Relaxed structures: Y2PtAl6Ge4

One point defect at a time was put into Y2PtAl6Ge4: Ge-on-Al antisite (next to 3 Ge and 1 Pt); Pt-on-Ge antisite (7-fold site); Pt vacancy. The perfect cell has 52 atoms. Its lattice was held, and the atoms relaxed.

A neutral Ge-on-Al antisite (next to 3 Ge and 1 Pt) in Y2PtAl6Ge4 (R-3m), 52-atom cell, relaxed in r2SCAN:
{"group": "R3m", "cell": {"a": 8.356, "c": 51.421}, "sites": [["Al", "3a", 0, 0, 0.1817], ["Al", "3a", 0, 0, 0.3152], ["Al", "3a", 0, 0, 0.5483], ["Al", "3a", 0, 0, 0.6846], ["Al", "3a", 0, 0, 0.8192], ["Al", "9b", 0.0002, 0.5001, 0.549], ["Al", "9b", 0.0015, 0.5008, 0.4516], ["Al", "9b", 0.0042, 0.5021, 0.8193], ["Al", "9b", 0.1667, 0.3334, 0.6485], ["Al", "9b", 0.1668, 0.3336, 0.5144], ["Al", "9b", 0.1669, 0.3339, 0.018], ["Ge", "3a", 0, 0, 0.2339], ["Ge", "3a", 0, 0, 0.3654], ["Ge", "3a", 0, 0, 0.4497], ["Ge", "3a", 0, 0, 0.6347], ["Ge", "3a", 0, 0, 0.7665], ["Ge", "9b", 0.0007, 0.5003, 0.3651], ["Ge", "9b", 0.0015, 0.5008, 0.2335], ["Ge", "9b", 0.0061, 0.5031, 0.7665], ["Ge", "9b", 0.1667, 0.3333, 0.9681], ["Pt", "3a", 0, 0, 0.4995], ["Pt", "9b", 0.0002, 0.5001, 0.5003], ["Y", "3a", 0, 0, 0.0656], ["Y", "3a", 0, 0, 0.9331], ["Y", "9b", 0.1668, 0.3335, 0.4001], ["Y", "9b", 0.1668, 0.3336, 0.2667]]}

A neutral Ge-on-Al antisite (next to 3 Ge and 1 Pt) in Y2PtAl6Ge4 (R-3m), 52-atom cell, relaxed in PBEsol:
{"group": "R3m", "cell": {"a": 8.343, "c": 50.791}, "sites": [["Al", "3a", 0, 0, 0.181], ["Al", "3a", 0, 0, 0.3152], ["Al", "3a", 0, 0, 0.4512], ["Al", "3a", 0, 0, 0.6851], ["Al", "3a", 0, 0, 0.8181], ["Al", "9b", 0.0001, 0.5, 0.8187], ["Al", "9b", 0.0001, 0.5001, 0.6851], ["Al", "9b", 0.0005, 0.5002, 0.3151], ["Al", "9b", 0.1667, 0.3335, 0.7837], ["Al", "9b", 0.1675, 0.335, 0.8824], ["Al", "9b", 0.1686, 0.3372, 0.5143], ["Ge", "3a", 0, 0, 0.2342], ["Ge", "3a", 0, 0, 0.3657], ["Ge", "3a", 0, 0, 0.5509], ["Ge", "3a", 0, 0, 0.6342], ["Ge", "3a", 0, 0, 0.7654], ["Ge", "9b", 0.1667, 0.3334, 0.6991], ["Ge", "9b", 0.167, 0.3339, 0.9677], ["Ge", "9b", 0.1675, 0.335, 0.0991], ["Ge", "9b", 0.1696, 0.3391, 0.5676], ["Pt", "3a", 0, 0, 0.5006], ["Pt", "9b", 0.1667, 0.3335, 0.8331], ["Y", "3a", 0, 0, 0.0667], ["Y", "3a", 0, 0, 0.9346], ["Y", "9b", 0.0002, 0.5001, 0.9335], ["Y", "9b", 0.0003, 0.5002, 0.0663]]}

A neutral Pt-on-Ge antisite (7-fold site) in Y2PtAl6Ge4 (R-3m), 52-atom cell, relaxed in r2SCAN:
{"group": "R3m", "cell": {"a": 8.356, "c": 51.421}, "sites": [["Al", "3a", 0, 0, 0.1834], ["Al", "3a", 0, 0, 0.3143], ["Al", "3a", 0, 0, 0.4518], ["Al", "3a", 0, 0, 0.5493], ["Al", "3a", 0, 0, 0.684], ["Al", "3a", 0, 0, 0.8191], ["Al", "9b", 0.0004, 0.5002, 0.8196], ["Al", "9b", 0.0004, 0.5002, 0.6844], ["Al", "9b", 0.0011, 0.5006, 0.315], ["Al", "9b", 0.1671, 0.3341, 0.7848], ["Al", "9b", 0.1678, 0.3357, 0.5154], ["Al", "9b", 0.1722, 0.3443, 0.8829], ["Ge", "3a", 0, 0, 0.365], ["Ge", "3a", 0, 0, 0.6336], ["Ge", "3a", 0, 0, 0.7664], ["Ge", "9b", 0.0006, 0.5003, 0.3653], ["Ge", "9b", 0.001, 0.5005, 0.6345], ["Ge", "9b", 0.1667, 0.3334, 0.0997], ["Ge", "9b", 0.1681, 0.3362, 0.5668], ["Pt", "3a", 0, 0, 0.2327], ["Pt", "3a", 0, 0, 0.5005], ["Pt", "9b", 0.0003, 0.5002, 0.5001], ["Y", "3a", 0, 0, 0.067], ["Y", "3a", 0, 0, 0.9324], ["Y", "9b", 0.0003, 0.5002, 0.0669], ["Y", "9b", 0.0062, 0.5031, 0.9315]]}

A neutral Pt-on-Ge antisite (7-fold site) in Y2PtAl6Ge4 (R-3m), 52-atom cell, relaxed in PBEsol:
{"group": "R3m", "cell": {"a": 8.343, "c": 50.791}, "sites": [["Al", "3a", 0, 0, 0.1812], ["Al", "3a", 0, 0, 0.3157], ["Al", "3a", 0, 0, 0.4499], ["Al", "3a", 0, 0, 0.5489], ["Al", "3a", 0, 0, 0.686], ["Al", "3a", 0, 0, 0.8164], ["Al", "9b", 0.0007, 0.5004, 0.5492], ["Al", "9b", 0.0024, 0.5012, 0.8177], ["Al", "9b", 0.0104, 0.5052, 0.4497], ["Al", "9b", 0.1668, 0.3337, 0.6487], ["Al", "9b", 0.1669, 0.3338, 0.5141], ["Al", "9b", 0.1672, 0.3344, 0.0188], ["Ge", "3a", 0, 0, 0.2343], ["Ge", "3a", 0, 0, 0.367], ["Ge", "3a", 0, 0, 0.6345], ["Ge", "9b", 0.0002, 0.5001, 0.2343], ["Ge", "9b", 0.003, 0.5015, 0.7658], ["Ge", "9b", 0.167, 0.3339, 0.6994], ["Ge", "9b", 0.167, 0.334, 0.9676], ["Pt", "3a", 0, 0, 0.4994], ["Pt", "3a", 0, 0, 0.7667], ["Pt", "9b", 0.1668, 0.3336, 0.8332], ["Y", "3a", 0, 0, 0.067], ["Y", "3a", 0, 0, 0.9334], ["Y", "9b", 0.1668, 0.3336, 0.2669], ["Y", "9b", 0.1691, 0.3382, 0.4012]]}

A neutral Pt vacancy in Y2PtAl6Ge4 (R-3m), 52-atom cell, relaxed in r2SCAN:
{"group": "R-3m", "cell": {"a": 8.356, "c": 51.421}, "sites": [["Al", "6c", 0, 0, 0.0435], ["Al", "6c", 0, 0, 0.1851], ["Al", "6c", 0, 0, 0.3187], ["Al", "18h", 0.0004, 0.5002, 0.1847], ["Al", "18h", 0.0005, 0.5002, 0.0488], ["Al", "18h", 0.0031, 0.5015, 0.6805], ["Ge", "6c", 0, 0, 0.1349], ["Ge", "6c", 0, 0, 0.2662], ["Ge", "18h", 0.001, 0.5005, 0.1344], ["Ge", "18h", 0.0063, 0.5032, 0.7328], ["Pt", "9e", 0, 0.5, 0], ["Y", "6c", 0, 0, 0.4323], ["Y", "18h", 0.001, 0.5005, 0.567]]}

A neutral Pt vacancy in Y2PtAl6Ge4 (R-3m), 52-atom cell, relaxed in PBEsol:
{"group": "R-3m", "cell": {"a": 8.343, "c": 50.791}, "sites": [["Al", "6c", 0, 0, 0.0433], ["Al", "6c", 0, 0, 0.1855], ["Al", "6c", 0, 0, 0.3184], ["Al", "18h", 0.0006, 0.5003, 0.1849], ["Al", "18h", 0.001, 0.5005, 0.0495], ["Al", "18h", 0.0035, 0.5017, 0.6806], ["Ge", "6c", 0, 0, 0.1346], ["Ge", "6c", 0, 0, 0.2655], ["Ge", "18h", 0.0015, 0.5007, 0.1339], ["Ge", "18h", 0.008, 0.504, 0.7334], ["Pt", "9e", 0, 0.5, 0], ["Y", "6c", 0, 0, 0.4323], ["Y", "18h", 0.0008, 0.5004, 0.5666]]}
